Relaxed structures from a DFT study of F at the (11-21)[1-100] symmetric tilt grain boundary in hcp Ru

They can include metastable forms and reference structures, such as a clean host or a free molecule. Learned potentials proposed many of the starting structures, and made any amorphous part.

A periodic cell (FRu159), relaxed in r2SCAN with the first 28 atoms held:
160
Lattice="9.3673 0 0 -4.6836 8.9433 0 0 0 25.8807" pbc="T T T"
Ru 2.342 2.517 0
Ru 7.025 2.517 0
Ru 0 6.989 0
Ru 4.684 6.989 0
Ru 1.033 0.376 0.723
Ru 5.717 0.376 0.723
Ru -1.309 4.848 0.723
Ru 3.375 4.848 0.723
Ru 0.158 2.822 1.337
Ru 4.842 2.822 1.337
Ru -2.184 7.294 1.337
Ru 2.5 7.294 1.337
Ru 3.35 0.806 1.944
Ru 8.034 0.806 1.944
Ru 1.008 5.278 1.944
Ru 5.692 5.278 1.944
Ru 1.333 0.806 23.937
Ru 6.017 0.806 23.937
Ru -1.008 5.278 23.937
Ru 3.675 5.278 23.937
Ru -0.158 2.822 24.543
Ru 4.526 2.822 24.543
Ru -2.5 7.294 24.543
Ru 2.184 7.294 24.543
Ru 3.65 0.376 25.157
Ru 8.334 0.376 25.157
Ru 1.309 4.848 25.157
Ru 5.992 4.848 25.157
Ru 2.501 3.232 2.608
Ru 7.184 3.231 2.607
Ru 0.159 7.705 2.611
Ru 4.843 7.705 2.609
Ru 5.657 1.209 3.249
Ru -1.366 5.681 3.248
Ru 3.316 5.682 3.249
Ru 0.975 1.207 3.252
Ru 0.195 3.665 3.888
Ru 4.876 3.666 3.889
Ru -2.148 8.135 3.888
Ru 2.536 8.133 3.891
Ru 3.313 1.633 4.545
Ru 8 1.637 4.538
Ru 0.973 6.104 4.543
Ru 5.657 6.108 4.541
Ru 2.535 4.08 5.194
Ru 7.22 4.083 5.19
Ru 0.195 8.55 5.191
Ru 4.877 8.55 5.191
Ru 5.665 2.049 5.83
Ru 0.978 2.052 5.835
Ru -1.364 6.525 5.838
Ru 3.321 6.521 5.838
Ru 2.536 0.026 6.497
Ru 7.216 0.021 6.464
Ru 0.193 4.486 6.475
Ru 4.877 4.492 6.472
Ru 3.329 2.465 7.111
Ru 8.006 2.466 7.108
Ru 0.983 6.913 7.113
Ru 5.663 6.934 7.11
Ru 0.194 0.434 7.748
Ru 4.885 0.429 7.748
Ru -2.138 4.899 7.759
Ru 2.546 4.895 7.77
Ru 0.989 2.857 8.417
Ru 5.665 2.892 8.393
Ru -1.357 7.338 8.404
Ru 3.317 7.345 8.414
Ru 2.554 0.846 9.044
Ru 7.21 0.859 9.063
Ru 0.214 5.294 9.078
Ru 4.883 5.342 9.06
Ru -1.349 3.318 9.697
Ru 3.337 3.316 9.727
Ru -3.681 7.803 9.68
Ru 1.005 7.763 9.685
Ru 0.138 1.27 10.319
Ru 4.884 1.257 10.277
Ru -2.186 5.755 10.337
Ru 2.514 5.726 10.361
Ru 1.046 3.651 11.007
Ru 5.666 3.706 10.976
Ru -1.319 8.116 11.012
Ru 3.306 8.189 10.983
Ru 7.175 1.704 11.573
Ru 0.199 6.131 11.581
Ru 4.852 6.293 11.595
F 2.529 1.682 12.011
Ru -1.281 4.147 12.247
Ru 1.019 8.598 12.207
Ru -3.46 8.789 12.232
Ru 3.526 4.259 12.296
Ru 4.6 1.941 12.887
Ru -0.175 1.969 13.028
Ru -2.414 6.435 12.974
Ru 2.263 6.457 12.987
Ru 5.97 4.035 13.638
Ru 1.279 4.07 13.611
Ru 3.699 8.51 13.632
Ru -1.046 8.519 13.678
Ru 6.811 1.58 14.215
Ru 2.12 1.601 14.263
Ru -0.168 6.081 14.264
Ru 4.518 6.057 14.252
Ru -1.024 3.627 14.905
Ru 3.642 3.622 14.871
Ru -3.375 8.1 14.881
Ru 1.335 8.107 14.895
Ru 4.494 1.202 15.549
Ru -2.53 5.68 15.538
Ru 2.157 5.677 15.537
Ru -0.192 1.198 15.551
Ru 1.346 3.237 16.175
Ru 6.03 3.228 16.169
Ru -0.984 7.703 16.19
Ru 3.697 7.7 16.176
Ru 2.129 0.796 16.794
Ru 6.818 0.793 16.821
Ru -0.204 5.262 16.828
Ru 4.479 5.252 16.821
Ru -0.987 2.82 17.476
Ru 3.697 2.821 17.479
Ru -3.322 7.294 17.476
Ru 1.361 7.292 17.472
Ru 4.48 0.381 18.12
Ru 9.166 0.379 18.126
Ru 2.141 4.85 18.124
Ru 6.825 4.852 18.124
Ru 1.36 2.413 18.763
Ru 6.039 2.416 18.767
Ru -0.982 6.888 18.771
Ru 3.703 6.885 18.767
Ru 4.489 4.45 19.405
Ru -0.195 4.45 19.406
Ru -2.535 8.921 19.412
Ru 2.147 8.922 19.401
Ru -0.981 2.016 20.046
Ru 3.703 2.014 20.044
Ru -3.323 6.486 20.043
Ru 1.362 6.488 20.044
Ru 2.147 4.049 20.688
Ru 6.831 4.048 20.687
Ru -0.194 8.521 20.689
Ru 4.489 8.519 20.687
Ru 1.365 1.611 21.34
Ru 6.052 1.609 21.338
Ru -0.973 6.081 21.34
Ru 3.71 6.08 21.339
Ru -0.195 3.642 21.992
Ru 4.49 3.642 21.992
Ru -2.536 8.115 21.989
Ru 2.148 8.114 21.992
Ru 3.707 1.193 22.63
Ru 8.39 1.192 22.63
Ru 1.365 5.664 22.631
Ru 6.049 5.665 22.63
Ru 2.183 3.222 23.27
Ru 6.866 3.222 23.271
Ru -0.159 7.694 23.271
Ru 4.524 7.693 23.271

A periodic cell (FRu159), relaxed in r2SCAN with the first 28 atoms held:
160
Lattice="9.3673 0 0 -4.6836 8.9433 0 0 0 25.8807" pbc="T T T"
Ru 2.342 2.517 0
Ru 7.025 2.517 0
Ru 0 6.989 0
Ru 4.684 6.989 0
Ru 1.033 0.376 0.723
Ru 5.717 0.376 0.723
Ru -1.309 4.848 0.723
Ru 3.375 4.848 0.723
Ru 0.158 2.822 1.337
Ru 4.842 2.822 1.337
Ru -2.184 7.294 1.337
Ru 2.5 7.294 1.337
Ru 3.35 0.806 1.944
Ru 8.034 0.806 1.944
Ru 1.008 5.278 1.944
Ru 5.692 5.278 1.944
Ru 1.333 0.806 23.937
Ru 6.017 0.806 23.937
Ru -1.008 5.278 23.937
Ru 3.675 5.278 23.937
Ru -0.158 2.822 24.543
Ru 4.526 2.822 24.543
Ru -2.5 7.294 24.543
Ru 2.184 7.294 24.543
Ru 3.65 0.376 25.157
Ru 8.334 0.376 25.157
Ru 1.309 4.848 25.157
Ru 5.992 4.848 25.157
Ru 2.492 3.222 2.608
Ru 7.175 3.223 2.608
Ru 0.15 7.694 2.607
Ru 4.835 7.695 2.607
Ru -1.377 5.665 3.25
Ru 3.308 5.665 3.249
Ru 0.965 1.195 3.251
Ru 5.649 1.194 3.252
Ru 0.18 3.644 3.888
Ru 4.864 3.647 3.884
Ru -2.161 8.119 3.885
Ru 2.521 8.118 3.884
Ru 3.299 1.611 4.543
Ru 7.983 1.613 4.536
Ru 0.956 6.085 4.539
Ru 5.642 6.087 4.539
Ru 7.201 4.049 5.192
Ru 2.512 4.054 5.188
Ru 0.174 8.522 5.191
Ru 4.856 8.525 5.189
Ru 0.954 2.018 5.833
Ru 5.637 2.018 5.829
Ru -1.385 6.493 5.835
Ru 3.296 6.495 5.833
Ru 0.168 4.461 6.47
Ru 4.847 4.454 6.466
Ru -2.175 8.929 6.473
Ru 2.51 8.934 6.475
Ru 3.294 2.421 7.104
Ru 7.974 2.427 7.138
Ru 0.953 6.889 7.113
Ru 5.637 6.894 7.106
Ru -2.181 4.868 7.744
Ru 0.169 0.386 7.755
Ru 4.85 0.373 7.756
Ru 2.507 4.865 7.753
Ru 0.949 2.831 8.396
Ru 5.628 2.828 8.392
Ru -1.396 7.293 8.415
Ru 3.288 7.3 8.405
Ru 4.844 5.284 9.033
Ru 2.508 0.79 9.06
Ru 7.189 0.788 9.054
Ru 0.16 5.256 9.065
Ru -1.407 3.236 9.646
Ru 3.29 3.246 9.712
Ru -3.726 7.718 9.701
Ru 0.944 7.688 9.713
Ru 0.147 1.234 10.331
Ru 4.821 1.207 10.32
Ru 2.494 5.711 10.334
Ru -2.207 5.688 10.363
Ru 5.58 3.629 10.915
Ru 1.018 3.654 10.97
Ru -1.352 8.086 11.015
Ru 3.341 8.13 11.008
Ru 2.499 1.618 11.623
Ru 7.129 1.631 11.638
Ru 0.112 6.055 11.634
Ru 4.852 6.077 11.612
Ru 3.334 4.078 12.207
Ru 1.013 8.536 12.202
Ru -3.665 8.581 12.219
F -1.418 3.53 12.332
Ru 0.045 2.006 12.911
Ru 4.745 1.956 12.889
Ru -2.331 6.463 12.928
Ru 2.341 6.428 12.953
Ru 6.065 4.116 13.569
Ru 1.359 4.121 13.698
Ru -1.027 8.61 13.668
Ru 3.66 8.575 13.666
Ru 2.164 1.671 14.294
Ru 6.877 1.669 14.317
Ru -0.136 6.145 14.258
Ru 4.557 6.126 14.264
Ru 3.754 3.676 14.849
Ru -0.959 3.693 14.934
Ru -3.336 8.144 14.879
Ru 1.347 8.151 14.889
Ru -0.131 1.252 15.55
Ru -2.472 5.733 15.534
Ru 4.555 1.264 15.55
Ru 2.214 5.73 15.556
Ru 1.397 3.286 16.199
Ru 6.069 3.294 16.189
Ru -0.957 7.765 16.182
Ru 3.731 7.759 16.186
Ru 2.171 0.837 16.828
Ru 6.853 0.832 16.83
Ru -0.163 5.318 16.831
Ru 4.519 5.306 16.819
Ru -0.944 2.876 17.454
Ru 3.739 2.868 17.474
Ru -3.293 7.334 17.473
Ru 1.392 7.334 17.478
Ru -0.172 0.423 18.125
Ru 4.513 0.42 18.126
Ru -2.511 4.897 18.127
Ru 2.177 4.893 18.133
Ru 1.389 2.451 18.776
Ru 6.073 2.453 18.768
Ru -0.955 6.924 18.774
Ru 3.729 6.925 18.775
Ru 2.172 0.009 19.411
Ru 6.855 0.012 19.413
Ru -0.17 4.481 19.409
Ru 4.517 4.482 19.409
Ru -0.959 2.044 20.05
Ru 3.725 2.045 20.043
Ru -3.301 6.517 20.045
Ru 1.383 6.518 20.047
Ru 2.167 4.075 20.693
Ru 6.85 4.073 20.689
Ru -0.176 8.546 20.692
Ru 4.508 8.545 20.691
Ru 1.383 1.63 21.338
Ru 6.067 1.632 21.34
Ru -0.959 6.103 21.34
Ru 3.725 6.102 21.34
Ru -0.182 3.66 21.994
Ru 4.5 3.658 21.993
Ru -2.526 8.131 21.994
Ru 2.159 8.131 21.994
Ru 3.717 1.206 22.631
Ru 8.401 1.206 22.63
Ru 1.376 5.677 22.632
Ru 6.059 5.676 22.631
Ru 2.188 3.229 23.273
Ru 6.871 3.229 23.274
Ru -0.155 7.7 23.274
Ru 4.529 7.7 23.274

A periodic cell (FRu159), relaxed in r2SCAN with the first 28 atoms held:
160
Lattice="9.3673 0 0 -4.6836 8.9433 0 0 0 25.8807" pbc="T T T"
Ru 2.342 2.517 0
Ru 7.025 2.517 0
Ru 0 6.989 0
Ru 4.684 6.989 0
Ru 1.033 0.376 0.723
Ru 5.717 0.376 0.723
Ru -1.309 4.848 0.723
Ru 3.375 4.848 0.723
Ru 0.158 2.822 1.337
Ru 4.842 2.822 1.337
Ru -2.184 7.294 1.337
Ru 2.5 7.294 1.337
Ru 3.35 0.806 1.944
Ru 8.034 0.806 1.944
Ru 1.008 5.278 1.944
Ru 5.692 5.278 1.944
Ru 1.333 0.806 23.937
Ru 6.017 0.806 23.937
Ru -1.008 5.278 23.937
Ru 3.675 5.278 23.937
Ru -0.158 2.822 24.543
Ru 4.526 2.822 24.543
Ru -2.5 7.294 24.543
Ru 2.184 7.294 24.543
Ru 3.65 0.376 25.157
Ru 8.334 0.376 25.157
Ru 1.309 4.848 25.157
Ru 5.992 4.848 25.157
Ru 2.503 3.222 2.608
Ru 7.186 3.222 2.609
Ru 0.16 7.695 2.608
Ru 4.844 7.693 2.608
Ru 0.981 1.192 3.248
Ru 5.664 1.191 3.249
Ru -1.361 5.662 3.249
Ru 3.321 5.663 3.248
Ru 0.2 3.641 3.887
Ru 4.882 3.642 3.887
Ru -2.142 8.114 3.889
Ru 2.542 8.116 3.888
Ru 3.325 1.609 4.537
Ru 8.008 1.606 4.541
Ru 0.982 6.081 4.537
Ru 5.667 6.079 4.538
Ru 2.545 4.049 5.189
Ru 7.229 4.047 5.191
Ru 0.204 8.517 5.193
Ru 4.887 8.518 5.186
Ru 0.99 2.01 5.834
Ru 5.677 2.014 5.833
Ru -1.352 6.483 5.834
Ru 3.333 6.486 5.833
Ru 0.205 4.451 6.472
Ru 4.891 4.452 6.472
Ru -2.132 8.92 6.467
Ru 2.552 8.921 6.475
Ru 3.343 2.408 7.106
Ru 8.023 2.416 7.111
Ru 0.999 6.884 7.11
Ru 5.681 6.888 7.113
Ru 2.557 4.851 7.747
Ru 0.222 0.385 7.781
Ru 4.903 0.377 7.751
Ru -2.127 4.847 7.758
Ru 1.007 2.828 8.387
Ru 5.69 2.821 8.401
Ru -1.341 7.279 8.403
Ru 3.341 7.284 8.402
Ru 2.57 0.781 9.046
Ru 7.251 0.787 9.049
Ru 0.218 5.255 9.062
Ru 4.909 5.256 9.054
Ru -1.328 3.221 9.719
Ru 3.359 3.238 9.68
Ru -3.67 7.693 9.7
Ru 1.014 7.696 9.703
Ru 0.226 1.196 10.28
Ru 2.532 5.676 10.334
Ru 4.914 1.202 10.353
Ru -2.132 5.651 10.354
Ru 1.057 3.625 10.993
Ru 5.714 3.64 10.989
Ru -1.295 8.084 10.979
Ru 3.38 8.113 10.989
Ru 2.623 1.592 11.557
Ru 7.202 1.611 11.637
Ru 0.198 6.037 11.644
Ru 4.856 6.075 11.628
Ru 3.384 4.052 12.231
Ru 1.05 8.517 12.241
Ru -3.581 8.553 12.241
Ru -1.256 4.023 12.273
Ru 4.768 1.956 12.891
Ru -2.306 6.416 12.9
Ru 2.426 6.433 12.899
F 0.106 1.364 12.984
Ru 1.207 4.147 13.581
Ru 5.951 4.136 13.646
Ru -1.105 8.607 13.604
Ru 3.565 8.64 13.629
Ru 2.086 1.706 14.228
Ru -0.214 6.171 14.309
Ru 4.492 6.154 14.304
Ru 6.77 1.694 14.35
Ru -1.049 3.705 14.892
Ru 3.641 3.692 14.871
Ru -3.378 8.178 14.893
Ru 1.318 8.165 14.892
Ru 4.446 1.27 15.513
Ru -2.513 5.744 15.548
Ru 2.155 5.726 15.522
Ru -0.216 1.264 15.611
Ru 1.318 3.309 16.164
Ru 5.998 3.31 16.201
Ru -1.024 7.786 16.193
Ru 3.663 7.765 16.193
Ru 6.792 0.844 16.833
Ru 2.114 0.853 16.823
Ru -0.221 5.325 16.823
Ru 4.452 5.316 16.825
Ru -1.008 2.888 17.49
Ru 3.675 2.875 17.474
Ru -3.343 7.341 17.476
Ru 1.342 7.343 17.474
Ru -0.225 0.439 18.105
Ru 4.461 0.432 18.124
Ru -2.559 4.904 18.131
Ru 2.125 4.901 18.118
Ru 1.343 2.466 18.769
Ru 6.023 2.459 18.776
Ru -0.999 6.934 18.773
Ru 3.687 6.935 18.772
Ru 2.13 0.021 19.406
Ru 6.815 0.018 19.415
Ru -0.208 4.492 19.413
Ru 4.475 4.492 19.412
Ru -0.993 2.05 20.047
Ru 3.687 2.053 20.045
Ru -3.336 6.526 20.047
Ru 1.349 6.522 20.044
Ru 2.136 4.082 20.689
Ru 6.819 4.082 20.692
Ru -0.206 8.552 20.688
Ru 4.478 8.551 20.695
Ru 1.359 1.635 21.338
Ru 6.042 1.637 21.342
Ru -0.983 6.109 21.342
Ru 3.7 6.107 21.341
Ru -0.202 3.663 21.992
Ru 4.481 3.663 21.992
Ru -2.545 8.137 21.991
Ru 2.139 8.135 21.989
Ru 3.703 1.208 22.631
Ru 8.385 1.21 22.633
Ru 1.361 5.681 22.633
Ru 6.045 5.681 22.633
Ru 2.177 3.232 23.272
Ru 6.86 3.232 23.273
Ru -0.164 7.705 23.273
Ru 4.519 7.704 23.272

A periodic cell (FRu159), relaxed in r2SCAN with the first 28 atoms held:
160
Lattice="9.3673 0 0 -4.6836 8.9433 0 0 0 25.8807" pbc="T T T"
Ru 2.342 2.517 0
Ru 7.025 2.517 0
Ru 0 6.989 0
Ru 4.684 6.989 0
Ru 1.033 0.376 0.723
Ru 5.717 0.376 0.723
Ru -1.309 4.848 0.723
Ru 3.375 4.848 0.723
Ru 0.158 2.822 1.337
Ru 4.842 2.822 1.337
Ru -2.184 7.294 1.337
Ru 2.5 7.294 1.337
Ru 3.35 0.806 1.944
Ru 8.034 0.806 1.944
Ru 1.008 5.278 1.944
Ru 5.692 5.278 1.944
Ru 1.333 0.806 23.937
Ru 6.017 0.806 23.937
Ru -1.008 5.278 23.937
Ru 3.675 5.278 23.937
Ru -0.158 2.822 24.543
Ru 4.526 2.822 24.543
Ru -2.5 7.294 24.543
Ru 2.184 7.294 24.543
Ru 3.65 0.376 25.157
Ru 8.334 0.376 25.157
Ru 1.309 4.848 25.157
Ru 5.992 4.848 25.157
Ru 2.497 3.243 2.608
Ru 7.183 3.244 2.605
Ru 0.157 7.717 2.607
Ru 4.84 7.716 2.606
Ru 0.968 1.226 3.248
Ru 3.308 5.699 3.25
Ru 5.651 1.225 3.252
Ru -1.373 5.699 3.251
Ru 0.189 3.684 3.887
Ru 4.87 3.69 3.887
Ru -2.155 8.161 3.886
Ru 2.53 8.157 3.89
Ru 3.307 1.664 4.538
Ru 7.989 1.665 4.538
Ru 0.963 6.137 4.543
Ru 5.646 6.139 4.539
Ru 2.524 4.12 5.189
Ru 7.205 4.115 5.188
Ru 0.182 8.584 5.197
Ru 4.866 8.589 5.192
Ru 5.652 2.09 5.827
Ru -1.378 6.567 5.829
Ru 3.309 6.56 5.838
Ru 0.964 2.099 5.852
Ru 2.524 0.066 6.468
Ru 7.202 0.057 6.467
Ru 0.175 4.547 6.476
Ru 4.864 4.54 6.465
Ru 3.318 2.517 7.094
Ru 7.986 2.508 7.102
Ru 0.96 6.974 7.124
Ru 5.645 6.981 7.11
Ru 0.173 0.478 7.75
Ru -2.157 4.976 7.744
Ru 4.874 0.482 7.768
Ru 2.523 4.944 7.762
Ru 0.956 2.917 8.381
Ru 5.658 2.95 8.42
Ru -1.374 7.424 8.412
Ru 3.289 7.393 8.423
Ru 7.193 0.903 9.046
Ru 2.521 0.96 9.018
Ru 0.156 5.388 9.034
Ru 4.857 5.412 9.063
Ru -1.398 3.362 9.623
Ru 3.358 3.37 9.679
Ru 0.982 7.831 9.734
Ru -3.679 7.886 9.688
Ru -2.165 5.814 10.341
Ru 4.869 1.334 10.356
Ru 0.154 1.354 10.365
Ru 2.554 5.772 10.363
F 0.853 4.539 10.915
Ru -1.418 8.403 10.946
Ru 5.676 3.783 10.964
Ru 3.336 8.242 10.962
Ru 7.218 1.81 11.552
Ru 2.344 1.958 11.556
Ru 4.843 6.286 11.578
Ru -0.066 6.5 11.771
Ru -1.179 4.169 12.264
Ru -3.559 8.673 12.282
Ru 3.61 4.216 12.363
Ru 1.261 8.722 12.352
Ru -0.077 1.914 13.002
Ru 4.563 1.903 12.982
Ru -2.437 6.359 12.981
Ru 2.258 6.388 12.958
Ru 1.377 3.924 13.608
Ru 6.05 3.95 13.613
Ru -0.973 8.368 13.603
Ru 3.652 8.442 13.643
Ru 2.216 1.484 14.207
Ru 6.857 1.502 14.252
Ru -0.124 5.949 14.264
Ru 4.519 5.965 14.263
Ru -0.985 3.546 14.91
Ru 3.699 3.536 14.911
Ru -3.321 8.019 14.894
Ru 1.345 8.023 14.901
Ru -0.172 1.117 15.545
Ru 4.509 1.113 15.535
Ru -2.509 5.589 15.54
Ru 2.179 5.59 15.532
Ru 1.38 3.148 16.145
Ru 6.061 3.158 16.18
Ru -0.967 7.616 16.18
Ru 3.722 7.621 16.181
Ru 2.16 0.717 16.828
Ru 6.842 0.715 16.824
Ru -0.179 5.183 16.846
Ru 4.504 5.187 16.83
Ru -0.959 2.751 17.477
Ru 3.723 2.751 17.481
Ru -3.306 7.228 17.477
Ru 1.38 7.221 17.485
Ru 4.504 0.316 18.123
Ru 9.187 0.321 18.122
Ru 2.162 4.786 18.12
Ru 6.848 4.793 18.125
Ru 1.375 2.361 18.766
Ru 6.06 2.361 18.766
Ru -0.966 6.832 18.767
Ru 3.717 6.832 18.767
Ru -0.179 4.4 19.407
Ru 4.505 4.402 19.409
Ru -2.522 8.874 19.402
Ru 2.163 8.873 19.406
Ru -0.966 1.972 20.045
Ru 3.718 1.971 20.043
Ru -3.308 6.444 20.046
Ru 1.376 6.443 20.046
Ru 2.161 4.01 20.69
Ru 6.843 4.009 20.692
Ru -0.182 8.481 20.69
Ru 4.501 8.482 20.691
Ru 1.377 1.577 21.34
Ru 6.06 1.578 21.341
Ru -0.966 6.049 21.342
Ru 3.719 6.049 21.341
Ru -0.185 3.617 21.993
Ru 4.499 3.616 21.994
Ru -2.526 8.088 21.992
Ru 2.157 8.088 21.993
Ru 3.711 1.172 22.63
Ru 8.395 1.173 22.63
Ru 1.37 5.645 22.629
Ru 6.054 5.645 22.63
Ru 2.189 3.208 23.27
Ru 6.873 3.209 23.271
Ru -0.152 7.681 23.271
Ru 4.53 7.681 23.27

A periodic cell (FRu159), relaxed in r2SCAN with the first 28 atoms held:
160
Lattice="9.3673 0 0 -4.6836 8.9433 0 0 0 25.8807" pbc="T T T"
Ru 2.342 2.517 0
Ru 7.025 2.517 0
Ru 0 6.989 0
Ru 4.684 6.989 0
Ru 1.033 0.376 0.723
Ru 5.717 0.376 0.723
Ru -1.309 4.848 0.723
Ru 3.375 4.848 0.723
Ru 0.158 2.822 1.337
Ru 4.842 2.822 1.337
Ru -2.184 7.294 1.337
Ru 2.5 7.294 1.337
Ru 3.35 0.806 1.944
Ru 8.034 0.806 1.944
Ru 1.008 5.278 1.944
Ru 5.692 5.278 1.944
Ru 1.333 0.806 23.937
Ru 6.017 0.806 23.937
Ru -1.008 5.278 23.937
Ru 3.675 5.278 23.937
Ru -0.158 2.822 24.543
Ru 4.526 2.822 24.543
Ru -2.5 7.294 24.543
Ru 2.184 7.294 24.543
Ru 3.65 0.376 25.157
Ru 8.334 0.376 25.157
Ru 1.309 4.848 25.157
Ru 5.992 4.848 25.157
Ru 2.496 3.226 2.606
Ru 7.182 3.226 2.606
Ru 0.155 7.695 2.609
Ru 4.839 7.696 2.606
Ru 0.972 1.194 3.246
Ru 5.657 1.198 3.248
Ru -1.371 5.668 3.249
Ru 3.315 5.67 3.248
Ru 0.188 3.647 3.884
Ru 4.873 3.65 3.884
Ru -2.151 8.121 3.885
Ru 2.533 8.121 3.884
Ru 3.313 1.615 4.534
Ru 7.993 1.621 4.537
Ru 0.969 6.088 4.538
Ru 5.652 6.09 4.538
Ru 2.53 4.06 5.183
Ru 7.212 4.056 5.19
Ru 0.186 8.53 5.187
Ru 4.871 8.532 5.207
Ru 0.975 2.028 5.832
Ru 5.658 2.027 5.83
Ru -1.368 6.49 5.831
Ru 3.309 6.496 5.834
Ru 0.187 4.459 6.469
Ru 4.866 4.46 6.469
Ru -2.155 8.932 6.467
Ru 2.522 8.935 6.461
Ru 3.311 2.431 7.103
Ru 7.999 2.414 7.117
Ru 0.971 6.894 7.113
Ru 5.663 6.891 7.103
Ru 0.19 0.373 7.726
Ru 2.527 4.869 7.746
Ru 4.875 0.406 7.766
Ru -2.156 4.865 7.758
Ru 1.006 2.832 8.345
Ru 5.652 2.847 8.405
Ru -1.364 7.299 8.392
Ru 3.312 7.318 8.404
Ru 2.571 0.781 9.028
Ru 7.188 0.794 9.041
Ru 4.87 5.298 9.05
Ru 0.194 5.256 9.069
Ru -1.442 3.27 9.694
Ru 3.302 3.259 9.695
Ru -3.715 7.74 9.712
Ru 0.966 7.719 9.694
F 0.189 1.966 10.141
Ru 4.843 1.232 10.331
Ru -2.195 5.71 10.327
Ru 2.503 5.715 10.346
Ru 5.682 3.671 10.995
Ru -1.348 8.118 10.99
Ru 3.361 8.145 10.978
Ru 1.078 3.688 11.072
Ru 2.557 1.601 11.631
Ru 0.172 6.112 11.605
Ru 4.836 6.146 11.604
Ru 7.121 1.649 11.657
Ru -1.316 4.113 12.221
Ru 3.374 4.092 12.22
Ru 1.028 8.54 12.221
Ru -3.666 8.626 12.178
Ru 4.746 1.958 12.886
Ru 2.369 6.439 12.924
Ru -0.106 1.959 13.015
Ru -2.382 6.472 12.952
Ru 1.28 4.109 13.652
Ru 5.991 4.106 13.668
Ru -1.028 8.592 13.661
Ru 3.628 8.57 13.654
Ru 2.138 1.66 14.273
Ru 6.863 1.663 14.311
Ru -0.187 6.131 14.277
Ru 4.529 6.132 14.283
Ru -1.018 3.686 14.909
Ru 3.664 3.671 14.875
Ru -3.354 8.147 14.874
Ru 1.317 8.146 14.883
Ru -0.154 1.255 15.545
Ru -2.499 5.733 15.549
Ru 2.173 5.725 15.538
Ru 4.509 1.256 15.557
Ru 1.362 3.287 16.189
Ru 6.037 3.284 16.191
Ru -0.98 7.757 16.191
Ru 3.704 7.754 16.19
Ru 2.143 0.826 16.818
Ru 6.82 0.827 16.832
Ru -0.195 5.305 16.831
Ru 4.481 5.3 16.827
Ru -0.972 2.857 17.481
Ru 3.707 2.862 17.483
Ru -3.32 7.331 17.474
Ru 1.37 7.328 17.479
Ru -0.195 0.414 18.136
Ru 4.492 0.416 18.126
Ru -2.535 4.887 18.133
Ru 2.151 4.885 18.129
Ru 1.364 2.445 18.775
Ru 6.049 2.447 18.777
Ru -0.976 6.919 18.776
Ru 3.707 6.917 18.773
Ru 2.152 0.006 19.41
Ru 6.838 0.005 19.412
Ru -0.188 4.477 19.412
Ru 4.496 4.478 19.411
Ru -0.977 2.041 20.05
Ru 3.708 2.04 20.047
Ru -3.317 6.513 20.048
Ru 1.366 6.513 20.047
Ru 2.152 4.072 20.692
Ru 6.835 4.071 20.692
Ru -0.191 8.543 20.694
Ru 4.493 8.541 20.692
Ru 1.371 1.628 21.341
Ru 6.055 1.627 21.342
Ru -0.971 6.1 21.341
Ru 3.713 6.099 21.342
Ru -0.192 3.657 21.995
Ru 4.492 3.657 21.994
Ru -2.533 8.129 21.994
Ru 2.15 8.128 21.995
Ru 3.71 1.204 22.633
Ru 8.393 1.203 22.634
Ru 1.368 5.675 22.633
Ru 6.052 5.676 22.633
Ru 2.183 3.228 23.273
Ru 6.866 3.229 23.274
Ru -0.159 7.699 23.274
Ru 4.524 7.7 23.273
